Relaxed structures: Re(0001) on Ca-ended CaZrO3(010) (orthorhombic perovskite structure)

The metal film is strained to fit the substrate, and the learned potential PET-MAD placed it. DFT then relaxed the substrate's upper half and the film's two nearest planes, with the rest of the film rigid.

The interface (24 Ca, 72 O, 56 Re and 24 Zr atoms), relaxed in r2SCAN+rVV10:
176
Lattice="5.5648 0 0 0 17.2659 0 0 0 34.3675" pbc="T T F"
O 1.71 1.121 5.5
O 1.073 3.999 5.5
O 1.71 6.877 5.5
O 1.073 9.755 5.5
O 1.71 12.632 5.5
O 1.073 15.51 5.5
Zr 0.129 0.012 5.963
Zr 2.654 2.889 5.963
Zr 0.129 5.768 5.963
Zr 2.654 8.645 5.963
Zr 0.129 11.523 5.963
Zr 2.654 14.4 5.963
O 4.364 1.574 6.319
O 3.983 4.452 6.319
O 4.364 7.33 6.319
O 3.983 10.207 6.319
O 4.364 13.085 6.319
O 3.983 15.963 6.319
Ca 2.939 0.254 7.749
Ca 5.408 3.131 7.749
Ca 2.939 6.009 7.749
Ca 5.408 8.887 7.749
Ca 2.939 11.764 7.749
Ca 5.408 14.642 7.749
O 2.148 2.656 7.872
O 0.634 5.534 7.872
O 2.148 8.412 7.872
O 0.634 11.289 7.872
O 2.148 14.167 7.872
O 0.634 17.045 7.872
O 4.448 1.706 9.384
O 3.899 4.584 9.385
O 4.448 7.461 9.384
O 3.899 10.339 9.385
O 4.448 13.217 9.384
O 3.899 16.094 9.385
Zr 2.785 2.863 9.888
Zr 5.562 5.741 9.888
Zr 2.785 8.618 9.888
Zr 5.562 11.496 9.888
Zr 2.785 14.374 9.888
Zr 5.562 17.251 9.888
O 1.654 1.181 10.366
O 1.128 4.059 10.365
O 1.654 6.937 10.366
O 1.128 9.814 10.365
O 1.654 12.692 10.366
O 1.128 15.57 10.365
O 4.96 0.242 11.867
Ca 0.076 2.578 11.867
O 3.387 3.12 11.867
Ca 2.706 5.455 11.867
O 4.96 5.998 11.867
Ca 0.076 8.333 11.867
O 3.387 8.875 11.867
Ca 2.706 11.21 11.867
O 4.96 11.753 11.867
Ca 0.076 14.088 11.867
O 3.387 14.631 11.867
Ca 2.706 16.966 11.867
O 1.707 1.128 13.426
O 1.086 4.013 13.446
O 1.7 6.889 13.436
O 1.083 9.757 13.442
O 1.696 12.633 13.438
O 1.089 15.517 13.411
Zr 5.563 17.256 13.849
Zr 2.799 2.873 13.861
Zr 0 5.763 13.872
Zr 2.781 8.635 13.891
Zr 5.557 11.5 13.877
Zr 2.786 14.379 13.856
O 4.494 1.733 14.297
O 3.885 4.608 14.335
O 3.864 10.36 14.336
O 4.475 13.236 14.309
O 3.875 16.113 14.306
O 4.469 7.478 14.376
Ca 2.824 0.283 15.8
O 2.219 2.611 15.841
Ca 5.55 3.171 15.803
Ca 2.817 11.813 15.846
O 2.198 14.157 15.849
Ca 5.517 14.668 15.816
O 0.587 16.994 15.835
O 0.599 5.53 15.887
Ca 2.864 6.056 15.86
O 2.202 8.392 15.911
Ca 5.495 8.938 15.92
O 0.559 11.278 15.884
O 4.553 1.762 17.371
O 4.486 13.307 17.406
O 3.82 16.184 17.423
O 3.867 4.628 17.455
O 3.811 10.429 17.457
O 4.482 7.5 17.587
Zr 0.001 17.234 17.829
Zr 2.837 2.804 17.853
Zr 0.032 5.695 17.898
Zr 5.528 11.538 17.919
Zr 2.779 14.395 17.86
Zr 2.757 8.643 17.963
O 1.685 1.132 18.207
O 1.087 15.545 18.239
O 1.174 4.012 18.25
O 1.029 9.79 18.319
O 1.663 12.701 18.261
O 1.66 6.922 18.417
Ca 0.044 2.494 19.59
Ca 2.822 5.283 19.631
Ca 2.809 11.286 19.605
Ca 2.823 16.983 19.589
Ca 5.505 8.284 19.671
Ca 5.527 14.149 19.655
O 5.046 0.197 19.847
O 3.381 2.851 19.837
O 5.074 5.641 19.925
O 3.328 9.06 19.897
O 4.95 11.95 19.865
O 3.304 14.695 19.858
Re 5.436 5.079 21.92
Re 5.046 0.089 21.978
Re 3.218 14.768 22.004
Re 3.568 2.54 22.053
Re 3.055 9.787 22.182
Re 4.697 12.294 22.151
Re 1.487 7.443 22.321
Re 0.315 9.894 22.345
Re 1.831 12.355 22.336
Re 2.194 0.1 22.379
Re 0.925 2.713 22.38
Re 2.599 5.02 22.421
Re 4.244 7.421 22.384
Re 0.578 15 22.384
Re 5.164 1.565 24.24
Re 3.625 16.391 24.227
Re 4.099 4.068 24.261
Re 0.107 6.563 24.324
Re 3.223 11.489 24.288
Re 4.739 13.928 24.261
Re 2.488 1.684 24.393
Re 1.242 4.15 24.42
Re 2.905 6.587 24.426
Re 1.689 9.081 24.363
Re 4.445 9.07 24.365
Re 0.416 11.54 24.368
Re 2.045 13.987 24.366
Re 0.832 16.474 24.422
Re 2.211 0.05 26.563
Re 4.994 0.05 26.563
Re 1.019 2.516 26.563
Re 3.801 2.516 26.563
Re 2.609 4.983 26.563
Re 5.391 4.983 26.563
Re 1.416 7.449 26.563
Re 4.199 7.449 26.563
Re 0.224 9.916 26.563
Re 3.006 9.916 26.563
Re 1.814 12.382 26.563
Re 4.596 12.382 26.563
Re 0.621 14.849 26.563
Re 3.404 14.849 26.563
Re 2.344 1.694 28.788
Re 5.126 1.694 28.788
Re 1.151 4.161 28.788
Re 3.934 4.161 28.788
Re 2.741 6.627 28.788
Re 5.524 6.627 28.788
Re 1.549 9.094 28.788
Re 4.331 9.094 28.788
Re 0.356 11.56 28.788
Re 3.139 11.56 28.788
Re 1.946 14.027 28.788
Re 4.729 14.027 28.788
Re 0.754 16.493 28.788
Re 3.536 16.493 28.788

The substrate's slab alone (24 Ca, 72 O and 24 Zr atoms), relaxed in r2SCAN+rVV10:
120
Lattice="5.5648 0 0 0 17.2659 0 0 0 34.3675" pbc="T T F"
O 1.71 1.121 5.5
O 1.073 3.999 5.5
O 1.71 6.877 5.5
O 1.073 9.755 5.5
O 1.71 12.632 5.5
O 1.073 15.51 5.5
Zr 0.129 0.012 5.963
Zr 2.654 2.889 5.963
Zr 0.129 5.768 5.963
Zr 2.654 8.645 5.963
Zr 0.129 11.523 5.963
Zr 2.654 14.4 5.963
O 4.364 1.574 6.319
O 3.983 4.452 6.319
O 4.364 7.33 6.319
O 3.983 10.207 6.319
O 4.364 13.085 6.319
O 3.983 15.963 6.319
Ca 2.939 0.254 7.749
Ca 5.408 3.131 7.749
Ca 2.939 6.009 7.749
Ca 5.408 8.887 7.749
Ca 2.939 11.764 7.749
Ca 5.408 14.642 7.749
O 2.148 2.656 7.872
O 0.634 5.534 7.872
O 2.148 8.412 7.872
O 0.634 11.289 7.872
O 2.148 14.167 7.872
O 0.634 17.045 7.872
O 4.448 1.706 9.384
O 3.899 4.584 9.385
O 4.448 7.461 9.384
O 3.899 10.339 9.385
O 4.448 13.217 9.384
O 3.899 16.094 9.385
Zr 2.785 2.863 9.888
Zr 5.562 5.741 9.888
Zr 2.785 8.618 9.888
Zr 5.562 11.496 9.888
Zr 2.785 14.374 9.888
Zr 5.562 17.251 9.888
O 1.654 1.181 10.366
O 1.128 4.059 10.365
O 1.654 6.937 10.366
O 1.128 9.814 10.365
O 1.654 12.692 10.366
O 1.128 15.57 10.365
O 4.96 0.242 11.867
Ca 0.076 2.578 11.867
O 3.387 3.12 11.867
Ca 2.706 5.455 11.867
O 4.96 5.998 11.867
Ca 0.076 8.333 11.867
O 3.387 8.875 11.867
Ca 2.706 11.21 11.867
O 4.96 11.753 11.867
Ca 0.076 14.088 11.867
O 3.387 14.631 11.867
Ca 2.706 16.966 11.867
O 1.687 1.149 13.403
O 1.095 4.026 13.403
O 1.687 6.904 13.403
O 1.095 9.781 13.403
O 1.687 12.659 13.403
O 1.095 15.537 13.403
Zr 0.003 0.002 13.874
Zr 2.779 2.88 13.874
Zr 0.003 5.757 13.874
Zr 2.779 8.635 13.874
Zr 0.003 11.513 13.874
Zr 2.779 14.39 13.874
O 4.468 1.727 14.332
O 3.879 4.605 14.332
O 4.468 7.482 14.332
O 3.879 10.36 14.332
O 4.468 13.238 14.332
O 3.879 16.116 14.332
Ca 2.85 0.304 15.855
O 2.183 2.634 15.861
Ca 5.496 3.182 15.856
O 0.599 5.512 15.861
Ca 2.85 6.059 15.855
O 2.183 8.389 15.861
Ca 5.496 8.937 15.856
O 0.599 11.267 15.861
Ca 2.85 11.815 15.855
O 2.183 14.145 15.861
Ca 5.496 14.692 15.856
O 0.599 17.023 15.861
O 4.525 1.801 17.47
O 3.821 4.679 17.47
O 4.525 7.557 17.47
O 3.821 10.434 17.47
O 4.525 13.312 17.47
O 3.821 16.19 17.47
Zr 2.763 2.861 17.902
Zr 0.019 5.738 17.902
Zr 2.763 8.616 17.902
Zr 0.019 11.494 17.902
Zr 2.763 14.371 17.902
Zr 0.019 17.249 17.902
O 1.742 1.105 18.322
O 1.04 3.982 18.322
O 1.742 6.86 18.322
O 1.04 9.738 18.322
O 1.742 12.615 18.322
O 1.04 15.493 18.322
Ca 5.43 2.521 19.669
Ca 2.917 5.399 19.669
Ca 5.43 8.276 19.669
Ca 2.917 11.154 19.669
Ca 5.43 14.031 19.669
Ca 2.917 16.909 19.669
O 5.023 0.296 19.832
O 3.323 3.173 19.832
O 5.023 6.051 19.832
O 3.323 8.928 19.832
O 5.023 11.806 19.832
O 3.323 14.684 19.832

The strained film alone (56 Re atoms), relaxed in r2SCAN+rVV10:
56
Lattice="5.5648 0 0 0 17.2659 0 0 0 34.3675" pbc="T T F"
Re 0.414 0.504 22.085
Re 3.197 0.504 22.085
Re 2.004 2.971 22.085
Re 4.787 2.971 22.085
Re 0.812 5.437 22.085
Re 3.594 5.437 22.085
Re 2.402 7.904 22.085
Re 5.184 7.904 22.085
Re 1.209 10.371 22.085
Re 3.992 10.371 22.085
Re 0.017 12.837 22.085
Re 2.799 12.837 22.085
Re 1.607 15.304 22.085
Re 4.389 15.304 22.085
Re 0.589 2.13 24.141
Re 3.371 2.13 24.141
Re 2.178 4.596 24.141
Re 4.961 4.596 24.141
Re 0.986 7.063 24.141
Re 3.768 7.063 24.141
Re 2.576 9.53 24.141
Re 5.358 9.53 24.141
Re 1.384 11.996 24.141
Re 4.166 11.996 24.141
Re 0.191 14.463 24.141
Re 2.973 14.463 24.141
Re 1.781 16.929 24.141
Re 4.563 16.929 24.141
Re 0.375 0.523 26.379
Re 3.158 0.523 26.379
Re 1.965 2.99 26.379
Re 4.748 2.99 26.379
Re 0.773 5.456 26.379
Re 3.555 5.456 26.379
Re 2.363 7.923 26.379
Re 5.145 7.923 26.379
Re 1.17 10.39 26.379
Re 3.953 10.39 26.379
Re 2.76 12.856 26.379
Re 5.543 12.856 26.379
Re 1.568 15.323 26.379
Re 4.35 15.323 26.379
Re 0.508 2.168 28.604
Re 3.29 2.168 28.604
Re 2.098 4.634 28.604
Re 4.88 4.634 28.604
Re 0.905 7.101 28.604
Re 3.688 7.101 28.604
Re 2.495 9.567 28.604
Re 5.277 9.567 28.604
Re 1.303 12.034 28.604
Re 4.085 12.034 28.604
Re 0.11 14.501 28.604
Re 2.893 14.501 28.604
Re 1.7 16.967 28.604
Re 4.482 16.967 28.604
